Relaxed surfaces of Si3P4Ga4N12 (P-43n)

Miller indices refer to the conventional cell with roughly a = 8.2 Å. A slab's termination, or an adsorbate's site, needn't be the most stable one. Unless it was free, the lattice is the bulk crystal's, which may come from another functional.

A (110) slab (16 Ga, 48 N, 16 P and 12 Si atoms), relaxed in r2SCAN with the first 44 atoms held:
92
Lattice="8.2198 0 0 0 11.6245 0 0 0 24.1603" pbc="T T F"
N 3.289 0.049 9.726
N 7.398 5.763 9.726
N 3.011 2.661 9.83
N 7.121 3.151 9.83
N 7.052 8.522 9.781
N 2.942 8.915 9.781
P 4.11 1.453 9.876
P 0 4.359 9.876
Si 0 7.265 9.876
Si 4.11 10.171 9.876
P 0 0 11.329
N 4.931 1.603 11.28
Ga 6.831 1.964 11.329
Ga 2.721 3.848 11.329
N 0.821 4.209 11.28
P 4.11 5.812 11.329
Ga 2.721 7.776 11.329
Ga 6.831 9.661 11.329
N 0.821 7.415 11.378
N 4.931 10.021 11.378
Si 4.11 1.453 12.782
Si 0 4.359 12.782
P 0 7.265 12.782
N 7.121 8.473 12.829
N 3.011 8.964 12.829
P 4.11 10.171 12.782
N 2.942 2.71 12.877
N 7.052 3.103 12.877
N 7.398 5.861 12.932
N 3.289 11.576 12.932
Ga 1.389 0 13.293
Ga 5.499 5.812 13.293
N 5.278 1.548 14.039
N 1.168 4.264 14.039
N 1.099 7.312 13.99
N 5.209 10.125 13.99
P 2.055 2.906 14.235
P 6.165 2.906 14.235
Si 2.055 8.718 14.235
Si 6.165 8.718 14.235
N 1.168 1.548 14.432
N 5.278 4.264 14.432
N 5.209 7.312 14.481
N 1.099 10.125 14.481
N 7.443 0.006 6.923
P 0.026 1.54 6.854
P 4.136 4.272 6.854
N 3.333 5.807 6.923
N 7.103 2.611 6.983
N 2.993 3.201 6.983
N 2.968 8.57 7.053
N 7.078 8.867 7.053
Si 3.979 7.31 7.236
Si 8.089 10.127 7.236
Ga 5.817 0.023 7.845
Ga 1.707 5.789 7.845
N 1.092 1.486 8.15
N 5.202 4.327 8.15
N 5.321 7.33 8.2
N 1.211 10.107 8.2
Si 2.106 2.86 8.351
Si 6.215 2.952 8.351
P 2.113 8.744 8.382
P 6.223 8.693 8.382
N 1.166 7.392 8.603
N 5.276 10.045 8.603
N 5.216 1.535 8.659
N 1.106 4.278 8.659
Ga 1.4 0.061 9.386
Ga 5.51 5.751 9.386
Ga 5.483 0 15.213
Ga 1.373 5.812 15.213
N 3.272 5.853 15.518
N 7.382 11.583 15.518
N 7.067 2.723 15.6
N 2.957 3.089 15.6
N 3.014 8.472 15.66
N 7.124 8.964 15.66
Si 0.011 1.434 15.773
Si 4.121 4.378 15.773
P 4.114 7.231 15.765
P 0.005 10.206 15.765
Ga 2.678 1.572 16.778
Ga 6.787 4.24 16.778
Ga 6.787 7.414 16.767
Ga 2.677 10.023 16.767
N 4.963 7.253 17.134
N 0.853 10.184 17.134
N 0.891 1.49 17.233
N 5 4.322 17.233
P 0.142 5.825 17.214
P 4.252 11.612 17.214

A (110) slab (16 Ga, 48 N, 16 P and 12 Si atoms), relaxed in r2SCAN:
92
Lattice="8.2198 0 0 0 11.6245 0 0 0 25.5645" pbc="T T F"
N 0.913 1.628 6.903
P 6.632 3.429 6.882
N 5.2 4.05 7.036
Ga 2.68 1.426 7.479
Ga 2.308 10.328 7.526
P 0.133 1.516 8.238
N 3.477 5.794 8.198
P 4.228 4.363 8.32
N 7.481 0.104 8.447
N 7.094 2.685 8.372
N 3.124 3.157 8.423
Ga 0.929 5.84 8.447
Si 0.03 10.167 8.379
N 2.991 8.654 8.538
N 7.081 8.998 8.511
Si 3.958 7.281 8.671
Ga 5.88 0.035 9.349
N 1.161 1.584 9.566
N 5.228 4.378 9.643
N 5.294 7.417 9.669
N 1.237 10.183 9.675
Si 2.117 3.026 9.824
P 6.254 8.767 9.827
Si 6.206 3.002 9.863
P 2.076 8.77 9.93
N 5.257 1.584 10.127
N 1.161 4.391 10.076
N 1.243 7.427 10.087
N 5.298 10.104 10.116
Ga 1.422 0.125 10.821
Ga 5.583 5.856 10.815
N 3.33 0.124 11.185
N 7.201 3.194 11.231
N 7.461 5.811 11.171
N 7.079 8.541 11.235
P 4.133 1.531 11.345
N 3.054 2.736 11.255
P 0.094 4.414 11.27
Si 0.071 7.313 11.308
N 2.968 9 11.281
Si 4.133 10.241 11.383
N 4.973 1.669 12.727
N 0.873 4.275 12.707
P 0.039 0.062 12.78
Ga 6.873 2.031 12.753
Ga 2.759 3.88 12.786
P 4.149 5.874 12.785
N 0.863 7.481 12.838
Ga 2.763 7.843 12.811
Ga 6.869 9.692 12.778
N 4.983 10.088 12.857
Si 0.023 4.428 14.181
P 0.023 7.343 14.219
Si 4.181 1.501 14.257
N 2.969 2.729 14.329
N 7.078 3.187 14.283
N 7.164 8.548 14.309
N 3.091 9.007 14.334
P 4.204 10.227 14.295
N 3.351 -0.001 14.393
N 7.44 5.937 14.38
Ga 1.473 0.044 14.75
Ga 5.531 5.937 14.744
N 1.188 4.292 15.448
N 1.147 7.396 15.438
N 5.353 1.615 15.477
N 5.271 10.203 15.489
P 6.186 2.958 15.634
P 2.144 2.955 15.737
Si 2.096 8.814 15.702
Si 6.227 8.838 15.741
N 1.184 1.604 15.895
N 5.347 4.37 15.889
N 1.118 10.19 15.922
N 5.271 7.397 15.999
Ga 1.771 5.847 16.216
Si 8.068 1.469 16.894
N 7.101 2.842 17.027
Ga 5.039 0.027 17.118
N 2.971 3.185 17.053
N 3.371 5.917 17.117
N 7.234 8.969 17.142
Si 4.139 4.355 17.185
N 2.984 8.497 17.192
P 0.118 10.175 17.245
P 4.243 7.328 17.326
N 7.587 11.606 17.366
Ga 6.418 4.516 18.039
Ga 6.79 7.238 18.086
N 1.091 9.863 18.528
N 5.023 7.44 18.662
P 2.522 9.242 18.683

A (111) slab (24 Ga, 72 N, 24 P and 18 Si atoms), relaxed in r2SCAN with the first 55 atoms held:
138
Lattice="11.6245 0 0 5.8123 10.0671 0 0 0 27.7925" pbc="T T F"
P 2.906 0 11.331
Si 8.718 0 11.331
Si 1.453 2.517 11.331
P 10.171 2.517 11.331
P 4.359 7.55 11.331
Si 7.265 7.55 11.331
Ga 9.661 5.578 11.716
Ga 13.589 5.578 11.716
Ga 11.625 8.979 11.716
P 11.625 6.711 12.518
Ga 5.812 3.356 12.55
N 10.125 2.717 12.952
N 13.173 2.745 13.032
N 7.415 7.354 13.032
N 15.834 7.41 12.952
N 8.915 10.007 12.952
N 14.285 10.036 13.032
N 5.861 0.255 13.107
N 3.103 4.864 13.107
N 8.473 4.948 13.107
N 7.312 2.434 13.352
N 4.264 2.518 13.352
N 5.861 5.115 13.352
Si 4.359 0.839 13.704
P 7.265 0.839 13.704
P 2.906 3.356 13.704
Si 8.718 3.356 13.704
Si 4.359 5.873 13.704
P 7.265 5.873 13.704
Ga 11.625 2.268 14.089
Ga 7.776 8.933 14.089
Ga 15.473 8.933 14.089
P 0 0 14.89
Ga 11.625 6.711 14.923
N 7.415 0.699 15.325
N 2.71 3.296 15.325
N 7.312 6.072 15.325
N 4.209 0.642 15.404
N 8.964 3.324 15.404
N 4.264 6.101 15.404
N 11.576 3.611 15.48
N 14.334 8.22 15.48
N 8.964 8.304 15.48
N 10.125 5.789 15.725
N 13.173 5.874 15.725
N 11.576 8.471 15.725
P 10.171 4.195 16.077
Si 13.078 4.195 16.077
Si 8.718 6.711 16.077
P 14.531 6.711 16.077
P 10.171 9.228 16.077
Si 13.078 9.228 16.077
Ga 3.848 2.222 16.461
Ga 7.776 2.222 16.461
Ga 5.812 5.624 16.461
P 0 0 7.843
Ga 10.749 2.104 7.79
Ga 16.052 8.257 7.79
Ga 8.073 9.773 7.79
N 3.829 0.594 8.171
N 9.196 3.019 8.171
N 4.412 6.454 8.171
N 7.307 0.693 8.267
N 2.759 3.393 8.267
N 7.371 5.982 8.267
N 11.701 3.628 8.363
Ga 11.625 6.711 8.422
N 8.916 8.187 8.363
N 14.257 8.319 8.363
N 13.166 5.756 8.592
N 10.026 5.854 8.592
N 11.681 8.524 8.592
P 13.173 4.117 8.917
P 8.604 6.668 8.917
P 13.097 9.349 8.917
Si 10.152 4.192 8.957
Si 14.542 6.696 8.957
Si 10.179 9.246 8.957
Ga 3.812 2.203 9.193
Ga 7.811 2.2 9.193
Ga 5.814 5.664 9.193
P 5.812 3.356 10.086
Ga 0 0 10.348
N 13.186 4.062 10.593
N 8.549 6.684 10.593
N 13.138 9.389 10.593
N 10.036 4.011 10.677
N 14.758 6.686 10.677
N 10.08 9.437 10.677
N 2.699 1.501 10.753
N 8.975 1.587 10.753
N 5.763 6.979 10.753
N 11.578 1.766 10.99
N 15.93 9.143 10.99
N 7.365 9.224 10.99
Ga 0 0 17.249
P 5.812 3.356 17.358
N 10.016 4.065 17.712
N 14.72 6.642 17.712
N 10.137 9.427 17.712
N 13.233 3.992 17.783
N 8.465 6.678 17.783
N 13.175 9.464 17.783
N 8.904 1.529 17.876
N 2.684 1.592 17.876
N 5.849 6.947 17.876
N 11.675 1.765 18.021
N 7.315 9.142 18.021
N 15.884 9.228 18.021
Si 10.205 2.512 18.447
Si 15.971 7.582 18.447
Si 8.698 10.041 18.447
P 13.058 2.495 18.458
P 7.256 7.578 18.458
P 14.559 10.061 18.458
Ga 9.828 5.699 18.732
Ga 13.4 5.662 18.732
Ga 11.646 8.773 18.732
Ga 5.812 3.356 19.786
P 11.625 6.711 19.781
N 13.096 2.644 20.06
N 10.08 2.763 20.138
N 15.816 7.348 20.138
N 7.366 7.47 20.06
N 8.977 10.023 20.138
N 14.411 10.02 20.06
N 5.826 0.229 20.333
N 3.098 4.907 20.333
N 8.513 4.931 20.333
Si 7.354 0.878 20.453
Si 2.895 3.26 20.453
Si 7.188 5.93 20.453
P 4.355 0.779 20.6
P 8.772 3.382 20.6
P 4.31 5.906 20.6
N 4.342 2.413 20.729
N 7.364 2.554 20.729
N 5.731 5.101 20.729

A (221) slab (32 Ga, 96 N, 32 P and 24 Si atoms), relaxed in r2SCAN with the first 70 atoms held:
184
Lattice="11.6245 0 0 5.8123 17.4368 0 0 0 25.325" pbc="T T F"
N 13.124 7.735 10.733
N 10.076 7.817 10.71
Si 2.906 8.718 10.82
P 8.718 8.718 10.82
Ga 1.964 0.628 11.042
Ga 9.661 0.628 11.042
N 8.915 5.227 11.026
N 2.661 5.276 11.095
N 11.673 5.572 11.09
Ga 5.812 12.279 11.08
N 8.522 13.882 11.206
N 14.776 13.963 11.183
N 5.763 14.191 11.373
P 11.625 1.937 11.505
Si 10.171 6.297 11.505
P 13.078 6.297 11.505
Ga 5.812 7.776 11.486
Si 7.265 15.015 11.505
P 15.984 15.015 11.505
N 13.124 11.774 11.64
N 4.209 2.728 11.733
N 10.076 11.823 11.709
N 7.415 2.695 11.825
N 4.313 11.61 12.103
N 7.361 11.692 12.08
P 8.718 12.593 12.19
Si 14.531 12.593 12.19
Ga 3.848 4.503 12.412
Ga 7.776 4.503 12.412
N 8.522 9.102 12.396
Ga 11.625 16.154 12.45
N 3.151 9.151 12.465
N 5.763 9.447 12.46
N 3.103 0.32 12.576
N 8.473 0.401 12.553
N 5.861 0.629 12.743
Si 4.359 1.453 12.875
P 7.265 1.453 12.875
P 5.812 5.812 12.875
P 4.359 10.171 12.875
Si 7.265 10.171 12.875
Ga 11.625 11.651 12.856
N 15.937 15.649 13.01
N 13.228 6.603 13.103
N 7.361 15.697 13.079
N 10.021 6.57 13.195
N 10.076 15.566 13.45
N 13.124 15.485 13.473
P 8.718 16.468 13.56
Si 14.531 16.468 13.56
Ga 11.625 2.592 13.82
Ga 9.661 8.378 13.782
Ga 13.589 8.378 13.782
N 8.915 12.977 13.766
N 14.285 13.026 13.835
N 11.673 13.322 13.83
N 2.71 4.195 13.946
N 8.964 4.276 13.923
N 11.576 4.504 14.113
P 10.171 5.328 14.245
Si 13.078 5.328 14.245
P 11.625 9.687 14.245
Si 10.171 14.046 14.245
P 13.078 14.046 14.245
Ga 5.812 15.526 14.226
N 4.264 2.135 14.449
N 7.312 2.087 14.38
N 4.209 10.478 14.473
N 7.415 10.445 14.565
N 1.548 2.004 14.82
N 8.775 2.126 7.1
N 2.611 2.311 7.052
N 11.596 2.613 7.146
Ga 11.842 0.674 7.307
N 4.605 0.251 7.397
P 1.459 3.089 7.639
Si 10.026 3.065 7.632
Si 3.185 0.856 7.932
N 6.394 8.628 7.928
N 7.526 17.337 7.863
N 5.156 8.613 8.015
N 10.265 0.192 8.08
P 8.834 0.909 8.125
N 13.618 16.809 8.144
N 5.842 15.309 8.249
N 8.474 14.908 8.256
N 8.49 6.171 8.439
N 3.169 6.287 8.425
N 14.289 15.795 8.441
P 5.798 12.106 8.711
P 7.315 15.837 8.686
N 1.418 4.12 8.836
N 5.79 6.281 8.826
Si 7.233 7.184 8.81
Si 16.144 16.065 8.793
Ga 11.438 17.231 8.781
N 10.056 4.111 8.914
Ga 5.801 4.475 8.873
P 4.415 7.109 8.858
Ga 4.312 10.422 8.879
Ga 7.955 11.344 8.855
N 9.583 12.268 8.941
N 13.44 12.458 9.015
N 4.198 3.802 9.34
N 7.435 3.861 9.336
Si 2.879 4.928 9.395
P 8.692 4.941 9.411
Ga 9.486 14.078 9.49
N 8.503 1.3 9.66
N 3.119 1.38 9.675
Ga 13.434 14.158 9.744
N 5.755 1.671 9.752
N 8.962 9.954 9.824
N 14.317 10.065 9.769
N 11.723 10.446 9.882
P 13.171 11.308 10.025
P 4.319 2.338 10.143
Si 10.17 11.198 10.089
Si 7.244 2.35 10.163
Ga 11.577 3.912 10.176
Ga 11.624 8.668 10.219
P 11.487 15.367 10.215
N 4.322 7.929 10.268
N 7.367 7.94 10.339
N 7.354 16.304 10.342
N 15.821 16.266 10.457
N 10.138 1.918 14.844
P 2.884 2.881 14.912
Si 8.724 2.897 14.951
Ga 15.638 12.324 15.119
Ga 7.635 12.36 15.099
N 8.531 16.854 15.114
Ga 5.89 6.487 15.235
N 14.801 16.868 15.187
N 5.782 17.188 15.249
N 3.106 8.076 15.319
N 8.464 8.12 15.28
N 5.848 8.384 15.455
Ga 5.832 1.907 15.622
P 7.25 9.19 15.596
P 10.194 0.462 15.742
Si 4.356 9.239 15.654
P 5.817 13.646 15.684
Si 1.476 0.452 15.766
N 10.146 5.974 15.751
N 13.185 6.014 15.811
N 10.028 14.389 15.936
N 13.198 14.436 15.851
N 7.315 5.736 16.221
N 4.296 5.889 16.18
Ga 9.934 16.288 16.206
Ga 13.318 16.378 16.18
Si 8.679 6.725 16.307
P 2.917 6.79 16.327
N 3.051 3.343 16.49
N 8.498 3.327 16.592
Si 4.4 4.291 16.597
Ga 11.745 10.494 16.631
N 5.872 3.576 16.656
N 14.392 12.027 16.697
N 8.971 12.1 16.679
Si 13.066 12.994 16.685
Ga 11.656 5.62 16.947
N 11.57 12.367 17.007
P 5.805 0.078 17.139
N 7.348 9.795 17.108
P 7.326 4.337 17.243
N 4.315 9.948 17.199
P 10.078 13.308 17.209
N 9.923 0.738 17.263
Si 8.775 10.584 17.251
N 1.872 0.699 17.357
Ga 9.989 2.54 17.52
Ga 1.601 2.441 17.598
N 10.197 9.743 17.69
N 13.224 9.872 17.687
N 2.764 7.164 17.87
N 9.005 7.243 17.918
P 10.217 8.155 17.918
Si 13.183 8.248 17.939
P 14.724 10.824 17.888
N 11.656 7.514 17.97
P 11.637 3.868 18.462
Ga 5.756 9.838 18.667

A (211) slab (32 Ga, 96 N, 32 P and 24 Si atoms), relaxed in r2SCAN with the first 80 atoms held:
184
Lattice="11.6245 0 0 0 14.2371 0 0 0 28.2039" pbc="T T F"
P 4.359 3.559 11.25
Si 7.265 3.559 11.25
Si 4.359 10.678 11.25
P 7.265 10.678 11.25
N 10.076 5.58 11.251
N 1.548 12.699 11.251
N 4.313 5.18 11.45
N 7.312 12.299 11.45
N 7.361 5.26 11.478
N 4.264 12.378 11.478
N 3.103 0.434 12.029
N 8.522 7.553 12.029
N 8.473 0.514 12.057
P 0 2.373 12.089
Ga 0 4.778 12.089
Si 2.906 5.932 12.089
P 8.718 5.932 12.089
N 3.151 7.633 12.057
P 0 9.491 12.089
Ga 0 11.897 12.089
P 2.906 13.051 12.089
Si 8.718 13.051 12.089
N 5.861 0.59 12.344
N 5.763 7.708 12.344
N 4.209 2.887 12.731
N 7.415 10.005 12.731
N 7.415 2.807 12.788
N 4.209 9.926 12.788
Si 4.359 1.186 12.928
P 7.265 1.186 12.928
P 4.359 8.305 12.928
Si 7.265 8.305 12.928
N 8.915 5.335 13.597
N 2.71 12.454 13.597
N 2.661 5.335 13.681
N 8.964 12.454 13.681
N 0.049 5.58 13.848
N 11.576 12.699 13.848
Ga 3.848 3.944 14.311
Ga 7.776 3.944 14.311
Ga 3.848 11.062 14.311
Ga 7.776 11.062 14.311
Ga 0 1.571 14.357
Ga 0 8.69 14.357
N 7.312 0.835 14.522
N 4.313 7.953 14.522
N 4.264 0.835 14.607
P 1.453 5.932 14.606
Si 10.171 5.932 14.606
N 7.361 7.953 14.607
Si 1.453 13.051 14.606
P 10.171 13.051 14.606
N 10.125 0.434 14.806
N 1.548 0.514 14.834
N 1.499 7.553 14.806
N 10.076 7.633 14.834
Ga 5.812 0.033 15.445
P 2.906 1.186 15.445
Si 8.718 1.186 15.445
N 2.71 2.807 15.385
N 8.964 2.887 15.413
P 5.812 4.746 15.445
Ga 5.812 7.151 15.445
Si 2.906 8.305 15.445
P 8.718 8.305 15.445
N 8.915 9.926 15.385
N 2.661 10.005 15.413
P 5.812 11.864 15.445
N 11.576 2.963 15.699
N 0.049 10.081 15.699
N 10.021 5.18 16.143
N 1.603 5.26 16.087
N 1.603 12.299 16.143
N 10.021 12.378 16.087
Si 1.453 3.559 16.283
P 10.171 3.559 16.283
P 1.453 10.678 16.283
Si 10.171 10.678 16.283
N 3.103 0.59 16.953
N 8.522 7.708 16.953
N 2.864 0.697 6.97
N 8.761 7.815 6.97
N 0.114 0.848 7.099
N 11.51 7.967 7.099
P 1.572 1.11 7.732
P 10.052 8.228 7.732
N 7.267 3.183 7.851
N 4.357 10.302 7.851
Si 10.5 1.274 8.042
N 1.559 2.825 7.974
N 9.998 2.886 8.012
Ga 11.601 3.826 8.004
Ga 7.789 6.668 7.991
Si 1.125 8.392 8.042
N 10.065 9.944 7.974
N 1.627 10.004 8.012
Ga 0.024 10.945 8.004
Ga 3.835 13.786 7.991
P 8.545 3.577 8.645
N 8.896 5.187 8.649
P 3.08 10.696 8.645
N 2.728 12.306 8.649
N 2.658 5.284 8.709
P 5.657 6.96 8.72
N 8.966 12.403 8.709
P 5.968 14.079 8.72
Ga 6.206 2.114 8.89
Si 2.644 3.676 8.907
Ga 5.418 9.233 8.89
Si 8.98 10.795 8.907
N 0.038 5.373 8.996
N 11.586 12.491 8.996
N 1.608 0.519 9.35
N 10.017 7.638 9.35
N 9.999 0.464 9.41
N 1.626 7.583 9.41
P 1.497 5.945 9.557
Si 10.133 5.946 9.565
Si 1.492 13.065 9.565
P 10.128 13.063 9.557
N 8.516 2.974 10.224
N 3.109 10.093 10.224
N 3.172 2.915 10.289
N 8.453 10.034 10.289
N 5.756 3.186 10.498
N 5.868 10.305 10.498
Ga 1.951 1.501 10.938
Ga 9.674 8.619 10.938
Ga 9.615 1.605 10.968
Ga 5.826 6.332 10.96
Ga 2.01 8.723 10.968
Ga 5.798 13.45 10.96
N 1.486 5.618 11.166
N 10.138 12.737 11.166
N 8.516 0.585 17.044
N 3.109 7.703 17.044
N 5.925 0.942 17.108
N 5.7 8.06 17.108
Ga 1.93 6.287 17.735
Ga 9.727 6.383 17.686
Ga 9.695 13.405 17.735
Ga 1.898 13.501 17.686
Si 4.413 1.241 17.855
N 10.148 3.178 17.896
Ga 5.788 3.936 17.875
Si 7.211 8.36 17.855
N 1.476 10.297 17.896
Ga 5.837 11.055 17.875
P 7.295 1.125 17.996
N 1.518 3.218 17.969
P 4.329 8.243 17.996
N 10.106 10.337 17.969
N 4.217 2.917 18.136
N 7.407 10.035 18.136
N 7.326 2.782 18.251
N 4.299 9.901 18.251
Ga 0.092 2.071 18.376
Ga 11.532 9.189 18.376
Si 8.671 3.689 18.513
Si 2.953 10.807 18.513
N 8.492 5.286 18.827
N 3.132 12.405 18.827
P 0.007 7.018 18.916
P 11.618 14.136 18.916
P 2.857 3.391 18.976
N 3.048 5.079 18.977
P 8.767 10.509 18.976
N 8.577 12.197 18.977
N 4.395 0.467 19.299
N 7.229 7.585 19.299
N 7.418 0.442 19.414
N 5.928 5.207 19.443
Si 4.411 5.946 19.435
N 4.206 7.561 19.414
N 5.697 12.325 19.443
Si 7.214 13.065 19.435
P 7.37 6.083 19.842
P 4.255 13.202 19.842
N 2.567 2.647 20.341
N 9.058 9.765 20.341
Ga 3.32 1.038 20.789
Ga 8.305 8.157 20.789
N 7.947 6.34 21.315
N 3.678 13.459 21.315
